Relaxed structures: Cu(111) on CaSnO3(001) (orthorhombic perovskite structure)

The metal film is strained to fit the substrate, and the learned potential PET-MAD placed it. DFT then relaxed the substrate's upper half and the film's two nearest planes, with the rest of the film rigid.

The substrate's slab alone (16 Ca, 48 O and 16 Sn atoms), relaxed in r2SCAN+rVV10:
80
Lattice="5.6703 7.8699 0 -5.6703 7.8699 0 0 0 29.072" pbc="T T F"
O -0.964 3.852 5.5
O -0.965 7.945 5.5
O 4.706 7.945 5.5
O -0.964 11.722 5.5
O -3.133 5.899 5.722
O 2.537 5.899 5.722
Ca 0.145 5.899 5.983
Ca 0.145 13.769 5.983
Ca 0.12 1.964 6.239
Ca 0.12 9.834 6.239
Sn -2.663 4.014 6.45
Sn -2.663 11.884 6.45
Sn -2.663 7.784 6.45
Sn 3.007 7.784 6.45
O -3.16 9.834 6.548
O 2.511 9.834 6.548
O 1.186 4.285 7.424
O -4.485 7.514 7.425
O 1.186 7.514 7.425
O 1.186 12.154 7.424
O -1.792 4.288 8.237
O -1.792 7.513 8.238
O 3.878 7.513 8.238
O -1.792 12.158 8.237
O -0.253 1.965 8.521
O -0.253 9.835 8.521
Sn 0.017 3.926 9.112
Sn -5.653 7.876 9.113
Sn 0.017 7.875 9.113
Sn 0.017 11.796 9.112
Ca -3.151 5.899 9.153
Ca 2.519 5.899 9.153
Ca -2.563 9.836 9.19
Ca 3.108 9.836 9.19
O 0.235 5.901 9.661
O 0.235 13.771 9.661
O 1.697 3.507 10.229
O -3.973 8.297 10.229
O 1.697 8.297 10.229
O 1.697 11.377 10.229
O -1.137 3.491 10.815
O -1.137 8.311 10.815
O 4.533 8.311 10.815
O -1.137 11.361 10.815
O -2.594 5.901 11.375
O 3.076 5.901 11.375
Ca 0.279 1.966 11.85
Ca 0.279 9.836 11.85
Sn -2.813 3.925 11.928
Ca -0.311 5.901 11.89
Sn -2.813 7.877 11.928
Sn 2.857 7.877 11.928
Sn -2.813 11.795 11.928
Ca -0.311 13.771 11.89
O -3.088 9.836 12.524
O 2.583 9.836 12.524
O 1.049 4.291 12.804
O -4.621 7.511 12.804
O 1.049 7.511 12.804
O 1.049 12.161 12.804
O -1.643 4.288 13.614
O -1.643 7.515 13.615
O 4.027 7.515 13.615
O -1.643 12.158 13.614
O -0.322 1.966 14.498
O -0.322 9.836 14.498
Sn 0.178 4.016 14.592
Sn -5.492 7.786 14.591
Sn 0.178 7.786 14.591
Sn 0.178 11.886 14.592
Ca -2.71 9.836 14.803
Ca 2.961 9.836 14.803
Ca -2.685 5.901 15.055
Ca 2.986 5.901 15.055
O -0.292 5.901 15.319
O -0.292 13.771 15.319
O 1.878 3.855 15.54
O -3.793 7.948 15.54
O 1.878 7.948 15.54
O 1.878 11.725 15.54

The strained film alone (64 Cu atoms), relaxed in r2SCAN+rVV10:
64
Lattice="5.6703 7.8699 0 -5.6703 7.8699 0 0 0 29.072" pbc="T T F"
Cu -0.993 1.482 17.774
Cu -2.41 3.449 17.774
Cu 0.07 3.941 17.774
Cu 2.551 4.433 17.774
Cu -3.828 5.417 17.774
Cu -1.347 5.908 17.774
Cu 1.134 6.4 17.774
Cu 3.614 6.892 17.774
Cu -5.246 7.384 17.774
Cu -2.765 7.876 17.774
Cu -0.284 8.368 17.774
Cu 2.197 8.86 17.774
Cu -4.182 9.843 17.774
Cu -1.702 10.335 17.774
Cu 0.779 10.827 17.774
Cu -0.638 12.795 17.774
Cu 0.035 2.486 19.797
Cu -1.383 4.454 19.797
Cu 1.098 4.946 19.797
Cu 3.579 5.437 19.797
Cu -2.801 6.421 19.797
Cu -0.32 6.913 19.797
Cu 2.161 7.405 19.797
Cu 4.642 7.897 19.797
Cu -4.218 8.389 19.797
Cu -1.737 8.881 19.797
Cu 0.743 9.372 19.797
Cu 3.224 9.864 19.797
Cu -3.155 10.848 19.797
Cu -0.674 11.34 19.797
Cu 1.807 11.832 19.797
Cu 0.389 13.799 19.797
Cu 0.003 1.032 21.83
Cu -1.414 2.999 21.83
Cu 1.067 3.491 21.83
Cu -2.832 4.967 21.83
Cu -0.351 5.459 21.83
Cu 2.13 5.95 21.83
Cu 4.611 6.442 21.83
Cu -4.249 6.934 21.83
Cu -1.769 7.426 21.83
Cu 0.712 7.918 21.83
Cu 3.193 8.41 21.83
Cu -3.186 9.393 21.83
Cu -0.705 9.885 21.83
Cu 1.775 10.377 21.83
Cu -2.123 11.853 21.83
Cu 0.358 12.345 21.83
Cu 1.185 2.015 23.886
Cu -0.233 3.983 23.886
Cu 2.248 4.475 23.886
Cu -1.65 5.95 23.886
Cu 0.83 6.442 23.886
Cu 3.311 6.934 23.886
Cu -3.068 7.918 23.886
Cu -0.587 8.41 23.886
Cu 1.894 8.902 23.886
Cu 4.374 9.393 23.886
Cu -2.005 10.377 23.886
Cu 0.476 10.869 23.886
Cu 2.957 11.361 23.886
Cu -0.942 12.837 23.886
Cu 1.539 13.328 23.886
Cu 0.122 15.296 23.886
